Relaxed point defects in CdAlAgTe3 (I-42d)

Each is one defect in a periodic cell, named by the atoms that it adds and removes. Nearby atoms may have rearranged, and its site needn't be the most stable one. Unless it was free, the lattice is the bulk crystal's, which may come from another functional.

One Cd vacancy (Ag16Al16Cd15Te48), relaxed in r2SCAN+rVV10:
95
Lattice="0 12.7892 0 12.7892 12.7892 0 3.1973 3.1973 -18.566" pbc="T T T"
Cd 3.318 9.483 -18.481
Cd 9.474 16.096 -18.481
Te 4.89 7.647 -17.09
Te 7.898 17.929 -17.092
Te 8.042 11.235 -16.903
Te 4.747 14.342 -16.9
Te 11.091 14.315 -16.926
Te 14.461 17.661 -16.903
Te 11.118 20.709 -16.905
Te 14.489 24.052 -16.926
Ag 6.28 9.469 -15.577
Ag 6.507 16.112 -15.577
Al 3.249 6.442 -15.48
Ag 12.788 15.971 -15.467
Al 9.54 19.139 -15.484
Ag 12.792 22.398 -15.467
Al 3.218 12.798 -15.434
Al 9.57 12.779 -15.436
Te 4.705 4.791 -13.966
Te 4.721 11.163 -13.978
Te 8.067 14.414 -13.981
Te 11.081 17.586 -13.961
Te 8.081 20.786 -13.968
Te 14.497 20.784 -13.958
Te 11.091 11.207 -13.936
Te 14.487 27.162 -13.935
Al 3.204 9.59 -12.487
Al 9.578 9.585 -12.494
Ag 6.393 12.792 -12.451
Al 3.209 15.994 -12.488
Al 9.585 15.989 -12.493
Ag 6.392 6.396 -12.442
Ag 12.789 19.183 -12.445
Ag 12.791 25.578 -12.394
Te 4.729 8.08 -10.963
Te 8.054 11.106 -10.969
Te 4.734 14.473 -10.965
Te 11.114 14.484 -10.962
Te 8.057 17.497 -10.969
Te 14.45 17.494 -10.968
Te 11.129 20.877 -10.973
Te 14.47 23.889 -10.956
Cd 3.193 6.395 -9.283
Cd 6.392 9.594 -9.285
Cd 3.206 12.791 -9.269
Cd 9.583 12.792 -9.284
Cd 6.402 15.985 -9.282
Cd 12.786 15.989 -9.28
Cd 9.6 19.179 -9.296
Cd 12.795 22.379 -9.284
Te 1.51 1.538 -7.602
Te 1.505 7.924 -7.594
Te 7.902 7.916 -7.614
Te 4.892 11.255 -7.589
Te 7.908 14.324 -7.59
Te 4.884 17.648 -7.606
Te 11.272 17.65 -7.595
Te 11.286 24.056 -7.611
Ag 9.592 9.592 -6.175
Ag 3.196 9.589 -6.127
Al 6.388 12.802 -6.066
Al 12.791 12.796 -6.079
Ag 3.2 15.987 -6.125
Ag 9.592 15.987 -6.112
Al 6.394 19.177 -6.083
Al 12.795 19.17 -6.07
Te 1.597 4.886 -4.597
Te 4.799 7.885 -4.612
Te 1.597 11.296 -4.612
Te 8.012 11.288 -4.627
Te 4.798 14.298 -4.594
Te 11.221 14.313 -4.586
Te 7.961 17.659 -4.587
Te 11.173 20.683 -4.628
Al 3.247 6.346 -3.087
Ag 6.411 9.588 -3.1
Al 3.148 12.836 -3.086
Al 9.584 12.812 -3.129
Al 9.599 19.16 -3.131
Ag 12.771 22.384 -3.101
Ag 12.917 15.874 -2.989
Ag 6.265 16.103 -2.984
Te 1.675 7.923 -1.663
Te 4.721 11.261 -1.662
Te 8.039 14.342 -1.664
Te 11.146 17.632 -1.664
Te 11.118 11.29 -1.638
Te 8.067 20.681 -1.64
Te 4.443 4.705 -1.471
Te 1.944 14.477 -1.475
Cd 0.11 0.118 -0.086
Cd 6.283 19.064 -0.091
Cd 3.197 9.592 0.002
Cd 9.592 9.591 0
Cd 9.593 15.987 0.001
